Relaxed structures from a DFT study of these cases:
- N on O's site with added F near the interface of amorphous Al2O3 on amorphous InGaZnO4
- N on O's site near the interface of amorphous Al2O3 on amorphous InGaZnO4

They can include metastable forms and reference structures, such as a clean host or a free molecule. Learned potentials proposed many of the starting structures, and made any amorphous part.

A periodic cell (Al52FGa20In20NO157Zn20, charge +1, net moment 1 μB), relaxed in r2SCAN:
271
Lattice="11 0 0 0 11 0 0 0 25.6374" pbc="T T T"
O 7.589 9.483 0.25
Ga 8.29 3.744 0.312
O 0.28 9.929 0.255
In 2.577 3.959 0.494
Zn 6.925 0.253 0.633
Zn 3.563 0.541 0.67
O 5.719 7.189 0.663
Ga 5.706 5.308 1.079
O 8.99 5.317 1.077
In 10.963 6.145 1.14
In 3.587 7.512 1.074
O 1.398 7.725 1.133
In 9.427 9.09 1.083
O 5.885 3.235 1.184
O 3.853 5.388 1.333
O 3.114 2.21 1.617
O 9.073 2.65 1.61
Zn 10.975 2.899 1.635
O 3.389 9.797 1.565
O 0.43 0.985 1.759
Zn 1.513 9.66 1.812
O 0.944 4.466 2.163
O 5.85 0.277 2.313
O 8.868 10.559 2.547
Ga 5.854 2.093 2.561
O 9.697 7.518 2.551
O 6.441 5.549 2.872
Zn 8.5 5.78 2.933
Ga 10.438 0.3 3.131
O 4.365 7.702 3.076
Ga 2.901 2.003 3.406
In 4.386 9.878 3.43
Zn 8.885 2.821 3.518
O 0.474 9.717 3.483
O 1.156 6.708 3.701
O 7.186 2.046 3.847
O 4.648 2.661 3.878
Ga 1.403 4.855 3.931
Ga 10.838 7.964 3.944
Zn 5.046 4.66 3.96
O 2.996 0.334 4.106
O 9.394 4.513 4.226
In 7.501 10.901 4.208
O 1.701 2.98 4.346
Zn 2.968 7.114 4.277
In 6.124 7.32 4.256
O 6.138 9.375 4.41
O 10.135 1.443 4.538
O 3.268 5.167 4.555
O 8.005 6.889 5.026
Zn 1.707 10.161 4.966
O 3.067 8.83 5.146
Ga 5.766 2.341 5.484
O 6.205 4.164 5.543
Zn 0.127 2.915 5.616
O 8.879 10.074 5.604
O 0.878 4.853 5.827
O 10.819 8.128 5.758
In 8.369 4.977 5.938
O 6.686 0.859 5.992
O 5.121 6.787 6.076
In 2.815 3.974 6.301
O 4.123 2.216 6.515
In 8.828 8.212 6.606
In 9.87 0.497 6.69
Zn 0.398 6.483 6.655
O 0.976 10.72 6.695
In 3.977 8.225 6.93
Zn 2.637 0.893 7.08
O 1.503 2.527 7.143
O 9.784 2.58 7.072
Zn 5.721 5.26 7.212
O 9.542 6.255 7.331
O 4.436 10.187 7.398
O 1.923 7.564 7.542
O 7.559 4.433 7.77
O 7.166 8.815 7.774
Ga 0.931 9.186 7.756
In 6.524 10.838 7.773
O 4.027 4.409 8.006
O 8.527 0.406 8.373
Ga 4.378 2.578 8.439
O 6.104 1.926 8.528
In 8.13 2.562 8.511
O 10.256 8.881 8.461
In 0.315 2.948 8.811
O 3.295 1.075 9
Zn 8.757 5.47 8.963
O 5.86 6.069 9.004
O 2.151 9.616 9.172
Ga 4.021 10.243 9.22
O 0.026 0.965 9.422
Zn 2.072 7.52 9.539
In 6.547 7.964 9.506
O 4.434 8.357 9.547
O 9.552 3.802 9.652
Ga 4.572 5.145 9.931
O 1.712 3.84 10.015
O 5.705 10.646 9.998
Ga 9.98 7.98 10.072
Zn 1.655 0.292 10.159
O 8.361 6.992 10.158
O 4.546 3.284 10.311
In 9.395 0.229 10.435
O 0.408 6.911 10.415
Zn 5.979 1.643 10.544
O 3.113 6.211 10.472
O 7.943 1.768 10.627
Ga 2.898 2.982 11.212
Ga 4.371 7.495 11.286
O 9.434 9.332 11.254
In 1.194 5.284 11.577
F 1.182 9.862 11.555
O 2.182 1.382 11.673
In 9.15 3.051 11.722
O 5.433 5.954 11.657
Zn 7.449 6.33 11.93
O 5.863 8.553 11.981
Zn 5.619 10.458 12.133
O 5.207 1.297 12.286
O 10.98 3.659 12.291
O 8.121 4.663 12.449
O 10.042 1.064 12.481
O 2.87 4.26 12.511
N 3.142 8.121 12.576
Ga 0.854 1.339 12.943
Ga 9.587 8.906 13.065
O 8.149 7.718 13.237
Zn 4.406 5.069 13.259
Ga 1.816 9.316 13.268
O 3.565 7.249 13.505
O 0.288 8.257 13.511
O 0.583 5.641 13.62
Ga 5.885 2.139 13.73
O 7.758 2.256 13.796
Ga 6.544 8.424 13.815
O 5.844 3.959 13.96
O 1.327 10.896 14.018
Al 0.043 4.04 14.101
Al 7.728 4.149 14.089
O 6.316 10.229 14.073
O 0.879 2.497 14.327
O 9.399 9.995 14.523
Al 0.499 6.959 14.708
In 9.258 1.104 14.785
O 9.4 3.878 14.849
O 2.883 9.189 15.021
O 7.399 5.637 15.077
O 5.64 7.657 15.279
O 5.309 1.514 15.402
O 4.063 5.744 15.359
Al 3.556 7.564 15.41
O 1.905 6.788 15.7
O 10.096 7.248 15.697
Al 1.868 10.465 15.706
Al 6.164 10.975 15.673
O 3.022 3.416 15.828
Al 5.755 5.72 15.849
O 0.63 4.295 16.037
Al 9.737 9.031 16
Al 1.356 2.534 16.071
Al 2.421 5.071 16.064
O 7.804 0.326 16.244
Al 8.518 6.546 16.158
O 2.217 1.032 16.332
O 8.099 8.34 16.349
O 10.47 1.904 16.444
Al 4.535 2.789 16.444
O 0.344 9.725 16.403
Al 9.76 3.599 16.672
O 5.688 4.138 16.796
O 5.442 9.81 16.786
Al 6.442 8.287 16.951
O 8.02 2.818 17.237
O 8.866 5.153 17.225
O 3.884 7.715 17.307
O 6.638 6.45 17.366
Al 7.229 4.319 17.648
O 2.644 10.17 17.669
Al 7.861 1.168 17.797
O 2.465 5.248 17.842
Al 4.124 9.362 17.876
O 4.241 1.965 17.957
O 1.481 2.616 18.063
Al 0.889 9.609 18.11
Al 2.573 1.087 18.165
Al 2.672 6.902 18.359
O 10.27 3.538 18.498
O 1.314 7.972 18.564
O 6.439 0.557 18.658
Al 10.844 1.828 18.689
Al 1.117 4.338 18.656
O 6.682 8.543 18.726
O 10.146 9.129 18.65
O 9.283 0.855 18.788
O 0.831 0.245 18.851
O 0.075 5.772 18.911
Al 9.412 5.07 19.223
Al 7.158 6.827 19.16
O 7.417 4.761 19.347
O 8.894 6.86 19.33
Al 10.646 7.466 19.304
Al 5.072 1.538 19.493
O 4.498 9.379 19.646
Al 9.436 10.349 19.703
Al 6.336 10.005 19.817
O 3.284 0.903 19.904
O 3.421 6.768 19.954
O 1.862 4.268 20.347
O 5.91 6.417 20.357
O 0.418 1.954 20.472
O 5.957 2.823 20.463
O 7.945 10.213 20.535
Al 0.942 0.232 20.744
Al 6.124 4.648 20.797
Al 4.808 7.791 20.752
O 5.523 0.379 20.895
O 2.018 9.775 20.862
O 9.738 4.732 20.952
O 0.067 7.496 21.03
Al 3.708 10.488 20.97
Al 2.926 5.5 21.072
O 10.401 10.432 21.127
Al 1.292 3.027 21.49
O 6.165 8.805 21.468
O 4.356 4.6 21.642
Al 6.578 1.678 21.823
Al 0.031 5.798 21.827
Al 1.63 8.193 21.789
O 3.587 8.274 22.018
O 1.803 6.306 22.167
Al 7.565 9.628 22.156
O 8.248 2.356 22.25
O 7.166 4.876 22.305
Al 8.846 4.208 22.397
O 2.684 2.485 22.515
O 0.987 0.502 22.556
O 0.426 4.005 22.64
O 3.84 10.946 22.776
Al 4.136 3.399 22.926
Al 10.587 10.269 22.901
O 6.966 0.12 23.016
O 9.038 9.094 23.008
O 5.601 2.426 23.131
O 9.77 5.949 23.112
Al 2.457 0.885 23.327
O 0.747 8.883 23.291
O 5.013 6.457 23.61
Al 4.14 7.93 23.639
Al 6.568 5.778 23.716
Al 5.331 10.842 23.74
Al 9.27 7.479 23.775
Al 8.699 1.736 23.868
O 9.986 0.544 24.21
O 9.305 3.548 24.205
O 7.572 7.18 24.201
Al 0.089 3.951 24.333
O 5.361 9.14 24.265
O 4.064 3.504 24.694
O 2.825 8.063 24.77
O 2.141 0.551 24.985
Al 5.714 2.668 25.019
Al 1.044 8.411 25.018
O 6.691 4.618 25.096
O 5.192 0.833 25.219
O 7.498 1.963 25.176
O 1.008 5.16 25.203
O 10.264 7.679 25.242
Al 6.564 8.238 25.215
O 0.572 2.592 25.349
Al 0.437 0.761 25.519

A periodic cell (Al52FGa20In20NO157Zn20), relaxed in r2SCAN:
271
Lattice="11 0 0 0 11 0 0 0 25.6374" pbc="T T T"
O 7.59 9.482 0.243
Ga 8.29 3.739 0.317
O 0.282 9.924 0.255
In 2.571 3.95 0.5
Zn 6.918 0.247 0.646
Zn 3.56 0.536 0.675
O 5.707 7.191 0.657
Ga 5.702 5.306 1.071
O 8.977 5.32 1.067
In 10.956 6.136 1.141
In 3.576 7.508 1.095
O 1.39 7.719 1.133
In 9.427 9.091 1.085
O 5.877 3.224 1.181
O 3.849 5.38 1.326
O 3.092 2.202 1.622
O 9.074 2.652 1.613
Zn 10.978 2.891 1.649
O 3.38 9.796 1.573
O 0.416 0.974 1.76
Zn 1.506 9.654 1.829
O 0.938 4.469 2.172
O 5.835 0.28 2.311
O 9.697 7.51 2.532
O 8.862 10.555 2.547
Ga 5.856 2.093 2.57
O 6.425 5.552 2.851
Zn 8.475 5.789 2.928
Ga 10.434 0.288 3.147
O 4.336 7.695 3.09
Ga 2.887 2.001 3.418
Zn 8.9 2.823 3.531
O 0.471 9.708 3.496
In 4.352 9.874 3.458
O 1.168 6.713 3.715
O 7.195 2.048 3.848
O 4.637 2.654 3.875
Zn 5.022 4.665 3.936
Ga 10.825 7.948 3.938
Ga 1.387 4.862 3.955
O 2.955 0.329 4.111
O 9.395 4.534 4.205
In 7.488 10.909 4.219
O 1.682 2.985 4.348
In 6.092 7.324 4.267
Zn 2.976 7.11 4.361
O 6.125 9.381 4.399
O 10.138 1.447 4.538
O 3.253 5.153 4.562
O 7.97 6.886 5.008
Zn 1.684 10.142 5.019
O 3.082 8.849 5.174
Ga 5.751 2.374 5.494
O 6.197 4.194 5.495
O 8.864 10.099 5.608
Zn 0.172 2.877 5.652
O 10.739 8.1 5.733
O 0.878 4.864 5.87
In 8.376 4.979 5.925
O 6.624 0.858 5.986
O 5.038 6.819 6.063
In 2.821 3.984 6.338
O 4.14 2.242 6.542
In 8.768 8.229 6.612
In 9.868 0.501 6.718
Zn 0.349 6.507 6.677
O 0.951 10.725 6.731
In 3.979 8.278 7.01
Zn 2.738 0.84 7.131
O 9.787 2.603 7.064
O 1.538 2.508 7.186
Zn 5.729 5.331 7.18
O 9.475 6.265 7.343
O 1.871 7.642 7.541
O 4.244 10.273 7.49
O 7.511 4.392 7.717
O 7.045 8.8 7.706
In 6.451 10.839 7.765
Ga 0.89 9.246 7.871
O 4.093 4.447 7.98
O 8.497 0.413 8.36
O 10.173 8.894 8.444
Ga 4.396 2.62 8.481
In 8.126 2.568 8.511
O 6.098 1.91 8.581
In 0.286 3.064 8.801
Zn 8.54 5.549 8.956
O 6.013 6.147 8.981
O 3.336 1.118 9.081
O 1.961 9.678 9.345
O 10.966 1.071 9.42
Ga 3.961 10.218 9.422
Zn 2.107 7.428 9.483
O 4.306 8.311 9.46
O 9.489 3.897 9.623
In 6.471 8.15 9.586
Ga 4.726 5.189 9.905
O 5.858 10.474 9.873
O 1.647 3.961 10.028
Zn 1.663 0.484 10.062
Ga 9.982 7.985 10.068
O 8.325 7.102 10.176
O 4.544 3.344 10.31
O 3.187 6.122 10.341
In 9.361 0.25 10.419
O 0.431 6.951 10.404
Zn 6.03 1.522 10.543
O 7.969 1.818 10.625
Ga 2.864 3.095 11.168
Ga 4.242 7.475 11.344
O 9.649 9.39 11.274
F 3.512 10.198 11.357
O 2.109 1.494 11.612
O 5.476 5.968 11.604
In 9.213 3.124 11.666
In 1.307 5.465 11.694
Zn 7.46 6.35 11.906
O 5.73 8.558 11.96
O 5.214 1.359 12.253
O 0.063 3.592 12.318
Zn 5.301 10.46 12.259
O 10.012 1.048 12.474
O 8.178 4.703 12.468
N 2.777 7.574 12.524
O 2.863 4.268 12.571
Ga 0.821 1.373 12.878
Ga 9.578 8.966 13.092
Zn 4.421 5.143 13.224
O 8.105 7.807 13.185
Ga 2.003 9.108 13.268
O 0.27 8.308 13.517
O 0.386 5.635 13.628
O 3.749 7.082 13.555
Ga 5.867 2.201 13.7
O 7.726 2.281 13.779
Ga 6.455 8.41 13.759
O 1.452 10.793 13.761
O 5.847 4.03 13.981
Al 0.036 3.987 14.116
Al 7.753 4.151 14.085
O 6.213 10.209 14.068
O 0.754 2.358 14.39
O 9.405 10.045 14.566
Al 0.474 6.972 14.682
In 9.258 1.171 14.77
O 9.397 3.768 14.882
O 2.941 9.149 14.975
O 7.469 5.628 15.095
O 5.682 7.619 15.291
O 5.29 1.525 15.357
Al 3.608 7.489 15.377
O 4.096 5.704 15.538
Al 1.862 10.46 15.533
O 1.919 6.749 15.612
Al 6.144 10.985 15.649
O 10.117 7.267 15.736
O 3.016 3.38 15.814
Al 5.806 5.668 15.839
O 0.643 4.257 16.011
Al 9.757 9.049 16.028
Al 1.362 2.499 16.091
Al 2.438 5.05 16.067
O 7.778 0.372 16.215
Al 8.54 6.558 16.2
O 2.211 0.973 16.275
O 0.408 9.722 16.335
Al 4.547 2.785 16.428
O 8.12 8.353 16.376
O 10.489 1.877 16.558
Al 9.779 3.579 16.705
O 5.74 4.089 16.803
O 5.461 9.806 16.779
Al 6.453 8.275 16.931
O 8.908 5.145 17.246
O 8.061 2.816 17.291
O 3.886 7.716 17.304
O 6.686 6.422 17.367
Al 7.26 4.316 17.666
O 2.695 10.179 17.711
Al 7.864 1.156 17.793
O 2.448 5.239 17.842
O 4.258 1.932 17.927
Al 4.157 9.349 17.878
O 1.523 2.59 18.046
Al 0.946 9.611 18.048
Al 2.597 1.047 18.137
Al 2.689 6.892 18.35
O 10.319 3.541 18.521
O 1.331 7.971 18.534
Al 10.849 1.797 18.621
O 10.163 9.127 18.569
O 6.448 0.541 18.661
Al 1.127 4.313 18.669
O 6.672 8.525 18.717
O 0.837 0.223 18.826
O 9.281 0.83 18.786
O 0.101 5.771 18.934
Al 9.436 5.076 19.223
Al 7.171 6.82 19.16
O 8.912 6.87 19.32
Al 10.671 7.472 19.277
O 7.438 4.766 19.363
Al 5.081 1.53 19.48
O 4.515 9.369 19.659
Al 9.454 10.319 19.673
Al 6.347 9.991 19.811
O 3.302 0.907 19.897
O 3.425 6.756 19.952
O 0.429 1.936 20.44
O 1.876 4.244 20.351
O 5.917 6.412 20.357
O 5.961 2.821 20.453
O 7.965 10.169 20.518
Al 0.949 0.221 20.716
Al 6.133 4.645 20.799
Al 4.813 7.784 20.756
O 5.54 0.375 20.894
O 2.038 9.774 20.861
O 9.74 4.737 20.952
O 0.08 7.509 21.011
Al 3.721 10.495 20.959
Al 2.928 5.488 21.07
O 10.418 10.399 21.101
Al 1.284 3.002 21.483
O 6.171 8.794 21.478
O 4.361 4.594 21.645
Al 6.581 1.677 21.817
Al 0.03 5.805 21.811
Al 1.641 8.191 21.784
O 3.587 8.249 22.024
Al 7.575 9.62 22.149
O 8.252 2.351 22.247
O 1.796 6.293 22.157
O 7.174 4.87 22.308
Al 8.857 4.203 22.398
O 0.986 0.5 22.536
O 2.683 2.475 22.514
O 0.414 3.981 22.634
O 3.846 10.94 22.768
Al 4.133 3.389 22.926
Al 10.596 10.261 22.884
O 6.976 0.114 23.01
O 9.047 9.089 23.002
O 5.603 2.42 23.127
O 9.777 5.954 23.105
Al 2.454 0.872 23.318
O 0.757 8.881 23.288
O 5.017 6.448 23.61
Al 4.14 7.919 23.647
Al 6.572 5.772 23.717
Al 5.337 10.836 23.734
Al 9.272 7.477 23.777
Al 8.698 1.728 23.866
O 9.99 0.537 24.198
O 9.303 3.544 24.204
O 7.573 7.176 24.202
Al 0.091 3.937 24.33
O 5.362 9.135 24.261
O 4.06 3.493 24.694
O 2.826 8.054 24.777
O 2.14 0.543 24.978
Al 5.712 2.659 25.021
Al 1.045 8.408 25.021
O 6.687 4.61 25.094
O 5.189 0.825 25.214
O 7.498 1.955 25.175
O 1.004 5.15 25.201
O 10.266 7.678 25.238
Al 6.562 8.235 25.215
O 0.569 2.582 25.353
Al 0.438 0.753 25.523

A periodic cell (Al52FGa20In20NO157Zn20, charge +2), relaxed in r2SCAN:
271
Lattice="11 0 0 0 11 0 0 0 25.6374" pbc="T T T"
O 7.581 9.492 0.229
O 0.278 9.93 0.244
Ga 8.294 3.762 0.315
In 2.573 3.949 0.499
Zn 6.964 0.273 0.644
Zn 3.56 0.536 0.655
O 5.696 7.195 0.652
In 9.419 9.089 1.049
Ga 5.697 5.312 1.069
O 8.976 5.326 1.112
In 3.565 7.501 1.075
O 1.383 7.729 1.145
O 5.871 3.237 1.176
In 10.955 6.141 1.158
O 3.844 5.378 1.338
O 3.115 2.196 1.625
O 9.085 2.648 1.591
Zn 10.983 2.896 1.629
O 3.374 9.808 1.57
O 0.444 0.981 1.748
Zn 1.497 9.669 1.814
O 0.946 4.457 2.177
O 5.867 0.276 2.337
O 9.677 7.543 2.534
O 8.836 10.608 2.45
Ga 5.821 2.104 2.553
O 6.404 5.542 2.859
Zn 8.475 5.81 2.966
Ga 10.406 0.297 3.086
O 4.309 7.686 3.075
Ga 2.865 1.983 3.407
In 4.325 9.862 3.447
Zn 8.868 2.851 3.484
O 0.449 9.73 3.485
O 1.1 6.686 3.715
O 7.17 2.086 3.83
O 4.612 2.655 3.879
Zn 4.992 4.658 3.917
Ga 10.812 7.979 3.926
Ga 1.372 4.842 3.958
O 2.962 0.331 4.146
In 7.417 10.894 4.086
O 9.418 4.506 4.243
Zn 2.914 7.093 4.266
In 6.049 7.294 4.252
O 1.69 2.975 4.368
O 6.081 9.35 4.411
O 10.142 1.459 4.491
O 3.237 5.155 4.577
O 7.955 6.818 4.935
Zn 1.65 10.17 5.008
O 2.997 8.817 5.121
O 8.856 10.046 5.402
Ga 5.748 2.365 5.454
O 6.177 4.189 5.513
Zn 0.138 2.918 5.626
O 10.739 8.101 5.742
O 6.597 0.827 5.901
O 0.881 4.844 5.891
In 8.343 4.931 5.932
O 5.056 6.803 6.099
In 2.816 3.924 6.322
In 8.736 8.193 6.437
In 9.828 0.5 6.474
O 4.172 2.21 6.583
Zn 0.322 6.481 6.66
O 0.903 10.694 6.735
In 3.864 8.228 6.916
O 9.778 2.575 7.043
Zn 2.726 0.815 7.144
O 1.534 2.444 7.161
Zn 5.706 5.275 7.188
O 9.443 6.278 7.341
O 7.055 8.763 7.516
O 4.204 10.192 7.481
O 1.81 7.62 7.577
In 6.401 10.784 7.631
O 7.511 4.357 7.752
Ga 0.844 9.248 7.898
O 4.052 4.404 8.009
O 8.477 0.359 8.116
In 8.123 2.501 8.501
Ga 4.435 2.553 8.51
O 6.118 1.802 8.634
O 10.147 8.984 8.618
In 0.258 2.93 8.767
Zn 8.649 5.438 8.969
O 5.915 6.064 9.021
O 3.365 1.041 9.118
In 6.527 8.038 9.329
O 1.98 9.585 9.371
Ga 4.009 10.159 9.412
O 0.007 0.977 9.469
Zn 2.066 7.437 9.525
O 4.366 8.26 9.509
O 9.483 3.762 9.664
Ga 4.552 5.13 9.838
O 5.965 10.298 9.758
O 1.667 3.806 9.979
In 9.362 10.902 9.982
Zn 1.685 0.38 10.126
Ga 9.97 7.891 10.14
O 8.296 7.039 10.151
O 4.539 3.319 10.31
O 0.406 6.837 10.436
O 3.123 6.156 10.471
Zn 6.173 1.193 10.551
O 8.102 1.502 10.567
Ga 2.905 2.953 11.148
Ga 4.411 7.457 11.242
O 9.708 9.344 11.307
F 3.529 10.205 11.335
In 1.132 5.173 11.559
O 2.085 1.416 11.667
O 5.456 5.975 11.716
In 9.137 2.857 11.758
Zn 7.468 6.296 11.92
O 5.274 1.331 12.242
O 10.947 3.589 12.339
O 5.443 8.594 12.346
O 8.172 4.617 12.401
O 2.832 4.185 12.498
N 2.942 7.898 12.47
Zn 5.135 10.48 12.557
O 10.056 1.053 12.781
Ga 0.848 1.446 12.994
Zn 4.432 4.925 13.139
O 8.099 7.838 13.137
Ga 9.598 8.992 13.127
O 2.816 6.925 13.2
Ga 1.932 9.319 13.347
O 0.361 8.327 13.478
O 0.534 5.661 13.61
Ga 5.939 2.154 13.716
O 7.786 2.283 13.776
Ga 6.541 8.475 13.88
O 5.876 3.982 13.974
O 1.527 10.937 13.958
Al 0.044 4.051 14.136
Al 7.776 4.171 14.061
O 6.316 10.28 14.181
O 0.971 2.567 14.384
O 9.428 9.975 14.64
Al 0.538 7.001 14.686
In 9.287 1.107 14.817
O 9.411 3.885 14.884
O 3.025 9.154 14.939
O 7.44 5.694 15.022
O 4.064 5.827 15.242
O 5.633 7.679 15.333
O 5.324 1.548 15.39
Al 3.614 7.578 15.591
O 1.926 6.853 15.733
O 10.136 7.28 15.682
Al 2.002 10.487 15.716
Al 6.191 0.031 15.763
O 3.061 3.484 15.847
Al 5.782 5.735 15.772
Al 1.402 2.584 16.109
O 0.654 4.349 16.06
Al 2.413 5.114 16.074
Al 8.559 6.565 16.139
Al 9.797 9.04 16.128
O 7.834 0.389 16.285
O 2.279 1.075 16.322
O 0.475 9.715 16.344
Al 4.565 2.829 16.436
O 8.126 8.337 16.371
O 10.512 1.937 16.495
Al 9.765 3.623 16.701
O 5.705 4.186 16.747
O 5.471 9.817 16.827
Al 6.481 8.288 16.984
O 8.89 5.19 17.223
O 8.026 2.875 17.28
O 6.654 6.441 17.362
O 3.904 7.728 17.389
Al 7.228 4.397 17.644
O 2.714 10.176 17.596
Al 7.886 1.225 17.837
O 2.493 5.285 17.851
Al 4.181 9.383 17.942
O 4.292 2.006 17.952
O 1.528 2.652 18.062
Al 0.953 9.639 18.067
Al 2.625 1.133 18.162
Al 2.673 6.917 18.431
O 10.306 3.571 18.509
O 10.141 9.16 18.499
O 1.341 8.024 18.592
O 6.463 0.57 18.664
Al 10.876 1.846 18.654
Al 1.133 4.369 18.66
O 6.69 8.543 18.748
O 0.89 0.26 18.81
O 9.319 0.876 18.793
O 0.097 5.815 18.88
Al 9.435 5.105 19.221
Al 7.174 6.827 19.183
O 8.916 6.901 19.333
Al 10.663 7.497 19.287
O 7.433 4.81 19.35
Al 5.111 1.561 19.496
O 4.521 9.392 19.687
Al 9.455 10.345 19.661
Al 6.361 10.013 19.845
O 3.334 0.913 19.878
O 3.427 6.783 20.005
O 0.448 1.956 20.44
O 1.855 4.297 20.357
O 5.918 6.432 20.378
O 5.99 2.844 20.464
O 7.982 10.212 20.529
Al 0.964 0.238 20.721
Al 6.135 4.663 20.814
Al 4.828 7.801 20.801
O 5.555 0.4 20.902
O 9.758 4.76 20.941
O 2.056 9.801 20.855
O 0.096 7.52 21.009
Al 3.738 10.519 20.985
Al 2.931 5.506 21.111
O 10.445 10.389 21.071
Al 1.283 3.037 21.486
O 6.19 8.826 21.481
O 4.364 4.598 21.65
Al 6.603 1.699 21.835
Al 0.041 5.824 21.826
Al 1.652 8.215 21.793
O 3.594 8.299 22.041
O 1.802 6.322 22.191
Al 7.59 9.648 22.164
O 8.271 2.374 22.253
O 7.184 4.887 22.31
Al 8.873 4.234 22.399
O 0.985 0.517 22.53
O 2.68 2.494 22.504
O 0.411 4.007 22.639
O 3.856 10.978 22.776
Al 4.138 3.395 22.931
Al 10.603 10.273 22.875
O 6.985 0.134 23.021
O 9.062 9.106 22.998
O 5.61 2.433 23.134
O 9.767 5.967 23.096
Al 2.452 0.894 23.316
O 0.764 8.9 23.285
O 5.02 6.471 23.586
Al 6.573 5.789 23.717
Al 4.137 7.939 23.659
Al 5.345 10.857 23.749
Al 9.268 7.489 23.771
Al 8.714 1.754 23.873
O 9.998 0.553 24.193
O 9.313 3.568 24.217
O 7.571 7.196 24.2
Al 0.098 3.954 24.339
O 5.352 9.153 24.267
O 4.059 3.498 24.695
O 2.815 8.055 24.779
O 2.141 0.544 24.969
Al 5.716 2.67 25.022
Al 1.038 8.412 25.017
O 6.69 4.63 25.098
O 5.205 0.838 25.233
O 7.505 1.975 25.175
O 1.003 5.164 25.216
O 10.269 7.675 25.23
Al 6.551 8.246 25.214
O 0.59 2.591 25.343
Al 0.441 0.759 25.507
